Relaxed structures from a DFT study of ZrCp(NMe2)3 adsorbed on Si0.5Ge0.5(100)-(2×1), with one H on each dimer atom

They can include metastable forms and reference structures, such as a clean host or a free molecule. Learned potentials proposed many of the starting structures, and made any amorphous part.

A slab (C11Ge28H47N3Si28Zr), relaxed in r2SCAN+rVV10 with the first 32 atoms held:
118
Lattice="11.0667 0 0 0 11.0667 0 0 0 35" pbc="T T F"
H 3.598 0.842 5.015
H 9.121 0.841 5.006
H 4.704 1.916 5.021
H 10.257 1.954 5.036
H 0.807 3.582 5.037
H 6.372 3.599 5.017
H 1.93 4.685 5.029
H 7.483 4.721 5.046
H 9.133 6.326 5.044
H 3.584 6.371 5
H 4.724 7.489 5.036
H 10.237 7.505 5.044
H 0.831 9.102 5.049
H 6.342 9.119 5.042
H 1.928 10.234 5.017
H 7.467 10.225 5.018
Ge 2.767 0 5.959
Ge 8.3 0 5.959
Si 0 2.767 5.959
Ge 5.533 2.767 5.959
Ge 2.767 5.533 5.959
Si 8.3 5.533 5.959
Si 0 8.3 5.959
Si 5.533 8.3 5.959
Si 1.383 1.383 7.343
Ge 6.917 1.383 7.343
Si 4.15 4.15 7.343
Ge 9.683 4.15 7.343
Si 1.383 6.917 7.343
Si 6.917 6.917 7.343
Ge 4.15 9.683 7.343
Ge 9.683 9.683 7.343
Si 2.726 2.806 8.675
Si 0.048 5.512 8.703
Ge 5.535 5.531 8.721
Ge 2.756 8.278 8.74
Si 8.259 8.304 8.689
Si 5.55 11.046 8.715
Ge 11.061 0.046 8.76
Ge 8.332 2.741 8.787
Ge 4.12 1.383 9.985
Ge 9.663 6.899 9.987
Si 1.395 9.701 10.049
Si 1.364 4.124 10.133
Si 6.933 4.16 10.063
Si 9.71 1.397 10.231
Ge 4.166 6.92 10.219
Ge 6.909 9.669 10.172
Si 2.763 11.058 11.349
Ge 5.543 2.764 11.37
Si 8.274 5.547 11.359
Ge 11.056 8.324 11.357
Si 0.031 2.761 11.58
Ge 2.729 5.49 11.605
Si 5.542 8.306 11.639
Ge 8.341 11.06 11.648
Si 1.45 1.282 12.821
Ge 9.628 4.239 12.847
Si 4.079 9.776 12.823
Ge 4.223 4.074 12.932
Si 6.991 6.845 12.853
Ge 1.289 6.98 12.918
Si 9.787 9.602 12.91
Ge 6.83 1.435 12.961
Si 4.97 0.457 14.109
Ge 3.245 2.185 14.135
Si 6.051 5.079 14.106
Si 10.526 6.05 14.125
Ge 8.809 7.786 14.122
Ge 2.276 8.866 14.112
Si 0.517 10.577 14.073
Ge 7.774 3.341 14.168
H 5.26 0.028 15.507
H 8.622 0.303 15.451
H 5.681 5.469 15.499
H 10.871 5.641 15.52
H 0.184 10.967 15.473
H 2.822 2.527 15.574
H 8.191 3.041 15.617
H 8.439 8.17 15.563
H 2.697 8.523 15.552
H 7.478 10.197 16.123
C 8.068 0.017 16.366
H 6.189 7.787 16.43
H 7.369 0.845 16.573
H 8.045 6.049 16.554
H 10.589 8.581 16.846
H 10.322 1.289 16.929
H 0.641 7.353 17.454
C 6.4 7.943 17.5
H 1.105 9.07 17.46
N 8.961 10.83 17.465
C 8.197 6.365 17.6
C 0.268 8.374 17.624
H 6.089 8.966 17.739
C 9.737 0.938 17.793
H 9.254 6.231 17.84
N 7.8 7.739 17.801
H 9.101 1.783 18.11
H 5.75 7.254 18.063
H 7.609 5.675 18.225
H 10.443 0.727 18.602
Zr 8.841 9.228 18.79
N 10.763 8.517 18.955
H 1.057 7.193 19.867
H 1.551 8.89 19.893
H 6.128 10.465 19.868
C 0.679 8.221 19.967
C 7.038 10.112 20.331
H 8.298 0.881 20.386
C 8.183 10.899 20.611
H 6.614 7.956 20.697
C 7.292 8.793 20.776
H 0.257 8.327 20.965
C 9.149 10.063 21.206
C 8.6 8.758 21.303
H 10.137 10.362 21.521
H 9.095 7.887 21.707

A slab (C11Ge28H47N3Si28Zr), relaxed in r2SCAN+rVV10 with the first 32 atoms held:
118
Lattice="11.0667 0 0 0 11.0667 0 0 0 35" pbc="T T F"
H 3.598 0.842 5.015
H 9.121 0.841 5.006
H 4.704 1.916 5.021
H 10.257 1.954 5.036
H 0.807 3.582 5.037
H 6.372 3.599 5.017
H 1.93 4.685 5.029
H 7.483 4.721 5.046
H 9.133 6.326 5.044
H 3.584 6.371 5
H 4.724 7.489 5.036
H 10.237 7.505 5.044
H 0.831 9.102 5.049
H 6.342 9.119 5.042
H 1.928 10.234 5.017
H 7.467 10.225 5.018
Ge 2.767 0 5.959
Ge 8.3 0 5.959
Si 0 2.767 5.959
Ge 5.533 2.767 5.959
Ge 2.767 5.533 5.959
Si 8.3 5.533 5.959
Si 0 8.3 5.959
Si 5.533 8.3 5.959
Si 1.383 1.383 7.343
Ge 6.917 1.383 7.343
Si 4.15 4.15 7.343
Ge 9.683 4.15 7.343
Si 1.383 6.917 7.343
Si 6.917 6.917 7.343
Ge 4.15 9.683 7.343
Ge 9.683 9.683 7.343
Si 2.725 2.804 8.675
Si 0.052 5.512 8.701
Ge 5.533 5.536 8.721
Ge 2.754 8.278 8.742
Si 8.256 8.304 8.688
Si 5.549 11.047 8.715
Ge -0.001 0.045 8.761
Ge 8.331 2.74 8.787
Ge 4.117 1.381 9.988
Ge 9.665 6.899 9.98
Si 1.37 4.128 10.132
Si 6.933 4.164 10.059
Si 1.398 9.702 10.059
Si 9.713 1.395 10.228
Ge 4.166 6.924 10.224
Ge 6.901 9.665 10.171
Ge 5.53 2.779 11.363
Si 8.284 5.544 11.352
Ge 11.046 8.327 11.357
Si 2.774 11.05 11.365
Si 0.037 2.763 11.571
Ge 2.733 5.494 11.611
Ge 8.335 11.056 11.635
Si 5.537 8.309 11.653
Si 1.455 1.288 12.813
Ge 9.636 4.233 12.842
Si 6.997 6.837 12.841
Ge 6.824 1.44 12.926
Ge 1.284 6.987 12.913
Si 9.772 9.604 12.912
Si 4.083 9.776 12.868
Ge 4.228 4.085 12.952
Si 4.992 0.479 14.121
Ge 3.246 2.187 14.14
Ge 7.782 3.321 14.147
Si 6.078 5.079 14.108
Si 10.533 6.042 14.123
Ge 8.806 7.769 14.123
Ge 2.241 8.878 14.121
Si 0.497 10.599 14.062
H 5.353 0.114 15.522
H 5.772 5.496 15.507
H 10.888 5.641 15.518
H 0.157 11.009 15.458
H 2.802 2.511 15.576
H 8.198 2.967 15.585
H 8.387 8.109 15.559
H 2.574 8.528 15.579
H 5.835 8.589 15.564
H 4.682 7.423 16.229
H 3.465 4.999 16.344
H 5.34 3.305 16.418
C 5.297 8.29 16.484
H 4.62 9.125 16.732
H 7.848 5.75 16.942
H 7.584 9.51 17.063
C 3.632 5.098 17.43
C 5.449 3.549 17.49
H 8.951 4.511 17.557
H 9.412 6.228 17.612
N 6.206 7.984 17.557
C 8.571 5.528 17.737
H 3.293 6.099 17.715
H 6.498 3.41 17.758
N 5.022 4.899 17.77
H 2.974 4.366 17.926
C 6.997 9.138 17.918
H 4.849 2.807 18.041
H 6.373 9.98 18.264
H 7.704 8.893 18.717
Zr 6.042 6.349 18.837
N 7.96 5.643 19.053
H 3.288 7.546 19.854
H 9.297 4.305 19.98
C 8.911 5.329 20.089
H 9.782 6.002 20.056
C 4.188 7.193 20.338
H 5.43 9.039 20.457
H 3.773 5.028 20.657
C 5.317 7.985 20.663
C 4.439 5.87 20.77
H 8.457 5.412 21.075
C 5.731 5.838 21.335
C 6.271 7.149 21.275
H 7.247 7.45 21.623
H 6.221 4.965 21.741

A slab (C11Ge28H47N3Si28Zr), relaxed in r2SCAN+rVV10 with the first 32 atoms held:
118
Lattice="11.0667 0 0 0 11.0667 0 0 0 35" pbc="T T F"
H 3.598 0.842 5.015
H 9.121 0.841 5.006
H 4.704 1.916 5.021
H 10.257 1.954 5.036
H 0.807 3.582 5.037
H 6.372 3.599 5.017
H 1.93 4.685 5.029
H 7.483 4.721 5.046
H 9.133 6.326 5.044
H 3.584 6.371 5
H 4.724 7.489 5.036
H 10.237 7.505 5.044
H 0.831 9.102 5.049
H 6.342 9.119 5.042
H 1.928 10.234 5.017
H 7.467 10.225 5.018
Ge 2.767 0 5.959
Ge 8.3 0 5.959
Si 0 2.767 5.959
Ge 5.533 2.767 5.959
Ge 2.767 5.533 5.959
Si 8.3 5.533 5.959
Si 0 8.3 5.959
Si 5.533 8.3 5.959
Si 1.383 1.383 7.343
Ge 6.917 1.383 7.343
Si 4.15 4.15 7.343
Ge 9.683 4.15 7.343
Si 1.383 6.917 7.343
Si 6.917 6.917 7.343
Ge 4.15 9.683 7.343
Ge 9.683 9.683 7.343
Si 2.725 2.807 8.674
Si 0.05 5.512 8.702
Ge 5.534 5.533 8.72
Ge 2.752 8.28 8.742
Si 8.26 8.303 8.689
Si 5.551 11.046 8.714
Ge 11.063 0.044 8.761
Ge 8.335 2.737 8.786
Ge 4.119 1.384 9.983
Ge 9.666 6.9 9.986
Si 1.364 4.124 10.134
Si 6.936 4.16 10.056
Si 1.392 9.701 10.059
Si 9.713 1.393 10.233
Ge 4.164 6.922 10.218
Ge 6.912 9.67 10.17
Ge 5.543 2.769 11.361
Si 8.28 5.542 11.353
Ge 11.052 8.32 11.369
Si 2.765 11.062 11.353
Si 0.034 2.758 11.582
Ge 2.727 5.493 11.604
Si 5.542 8.31 11.634
Ge 8.344 11.056 11.652
Si 1.454 1.284 12.829
Ge 9.63 4.235 12.847
Si 6.993 6.843 12.837
Si 4.083 9.779 12.823
Ge 6.827 1.437 12.948
Ge 4.227 4.081 12.924
Ge 1.29 6.978 12.929
Si 9.788 9.602 12.929
Si 4.975 0.462 14.108
Ge 3.258 2.195 14.13
Si 6.052 5.09 14.098
Si 10.53 6.035 14.135
Ge 8.805 7.766 14.125
Ge 2.283 8.867 14.113
Si 0.525 10.578 14.083
Ge 7.763 3.345 14.155
H 5.279 0.045 15.507
H 5.704 5.498 15.492
H 10.864 5.615 15.529
H 2.721 8.523 15.546
H 0.192 10.961 15.487
H 2.862 2.566 15.567
H 8.15 3.042 15.611
H 8.372 8.111 15.555
H 7.838 0.693 15.875
H 0.402 2.188 15.951
H 9.056 10.546 16.289
H 7.339 10.153 16.444
H 0.029 8.065 16.473
C 8.082 10.953 16.583
H 9.92 2.363 16.798
C 10.994 2.236 16.945
H 2.152 0.623 17.054
H 1.028 9.344 17.171
H 0.317 3.14 17.439
C 0.353 8.525 17.425
N 0.188 1.047 17.721
H 6.542 1.752 17.656
H 9.083 7.332 17.729
N 8.107 0.374 17.953
C 1.598 0.859 17.978
H 0.937 7.756 17.959
H 6.025 0.17 18.249
N 10.298 8.996 18.197
C 6.827 0.923 18.322
H 2.064 1.755 18.418
C 9.437 7.907 18.599
H 1.764 0.024 18.669
Zr 9.924 10.954 18.788
H 8.551 8.28 19.122
H 6.844 1.303 19.343
H 9.949 7.196 19.268
H 8.636 2.191 20.639
H 0.24 2.026 20.719
C 9.208 1.294 20.821
C 10.616 1.21 20.866
C 8.682 11.063 21.049
H 7.635 10.798 21.071
C 10.962 10.924 21.096
C 9.764 10.178 21.224
H 0.897 10.526 21.177
H 9.698 9.115 21.401

A slab (C11Ge28H47N3Si28Zr), relaxed in r2SCAN+rVV10 with the first 32 atoms held:
118
Lattice="11.0667 0 0 0 11.0667 0 0 0 35" pbc="T T F"
H 3.598 0.842 5.015
H 9.121 0.841 5.006
H 4.704 1.916 5.021
H 10.257 1.954 5.036
H 0.807 3.582 5.037
H 6.372 3.599 5.017
H 1.93 4.685 5.029
H 7.483 4.721 5.046
H 9.133 6.326 5.044
H 3.584 6.371 5
H 4.724 7.489 5.036
H 10.237 7.505 5.044
H 0.831 9.102 5.049
H 6.342 9.119 5.042
H 1.928 10.234 5.017
H 7.467 10.225 5.018
Ge 2.767 0 5.959
Ge 8.3 0 5.959
Si 0 2.767 5.959
Ge 5.533 2.767 5.959
Ge 2.767 5.533 5.959
Si 8.3 5.533 5.959
Si 0 8.3 5.959
Si 5.533 8.3 5.959
Si 1.383 1.383 7.343
Ge 6.917 1.383 7.343
Si 4.15 4.15 7.343
Ge 9.683 4.15 7.343
Si 1.383 6.917 7.343
Si 6.917 6.917 7.343
Ge 4.15 9.683 7.343
Ge 9.683 9.683 7.343
Si 2.726 2.807 8.676
Si 0.051 5.511 8.703
Ge 5.532 5.534 8.72
Ge 2.752 8.279 8.741
Si 8.258 8.304 8.689
Si 5.548 11.047 8.715
Ge 11.063 0.046 8.76
Ge 8.334 2.741 8.785
Ge 4.117 1.383 9.989
Ge 9.666 6.899 9.984
Si 1.368 4.127 10.137
Si 6.933 4.162 10.055
Si 1.395 9.703 10.056
Si 9.717 1.401 10.23
Ge 4.158 6.918 10.22
Ge 6.904 9.667 10.169
Ge 5.542 2.772 11.363
Si 8.276 5.545 11.35
Ge 11.056 8.321 11.361
Si 2.761 11.06 11.36
Si 0.04 2.764 11.584
Ge 2.729 5.491 11.62
Si 5.53 8.306 11.636
Ge 8.34 11.063 11.632
Si 1.46 1.291 12.839
Ge 9.63 4.24 12.842
Si 6.981 6.838 12.835
Si 4.076 9.776 12.832
Ge 6.831 1.436 12.939
Ge 4.227 4.066 12.942
Ge 1.288 6.989 12.937
Si 9.78 9.611 12.9
Si 4.993 0.451 14.108
Si 6.066 5.071 14.103
Si 10.498 6.068 14.116
Ge 8.781 7.797 14.104
Ge 2.268 8.88 14.132
Si 0.505 10.584 14.071
Ge 3.265 2.179 14.159
Ge 7.787 3.325 14.159
H 5.348 0.006 15.489
H 5.721 5.483 15.495
H 10.787 5.689 15.527
H 8.364 8.16 15.538
H 0.141 10.967 15.467
H 2.88 2.573 15.596
H 8.218 2.996 15.6
H 2.668 8.55 15.578
H 0.595 2.218 15.973
H 2.069 5.65 16.031
H 5.737 2.61 16.409
H 0.355 3.877 16.527
C 0.505 2.854 16.867
C 2.25 5.9 17.067
H 4.41 6.431 17.068
H 2.144 0.739 17.219
H 4.458 1.697 17.219
C 5.322 2.339 17.396
H 10.661 2.527 17.394
H 6.633 4.649 17.53
C 3.485 6.313 17.612
N 1.672 2.749 17.709
H 6.09 1.737 17.907
H 0.26 5.581 18.028
C 1.898 1.365 18.093
C 1.298 5.863 18.118
N 4.962 3.508 18.164
C 6.129 4.313 18.451
H 1.01 0.928 18.573
Zr 3.015 4.014 18.65
H 2.726 1.282 18.806
H 6.87 3.745 19.034
H 5.865 5.199 19.032
C 3.305 6.508 19.001
C 1.95 6.236 19.311
H 4.063 6.817 19.707
H 1.502 6.29 20.292
N 2.912 3.398 20.623
H 0.813 3.478 20.573
H 4.959 3.228 21.025
C 1.63 3.352 21.291
C 4.002 3.212 21.551
H 1.474 2.387 21.797
H 3.923 2.246 22.074
H 1.528 4.139 22.057
H 4.026 3.993 22.328
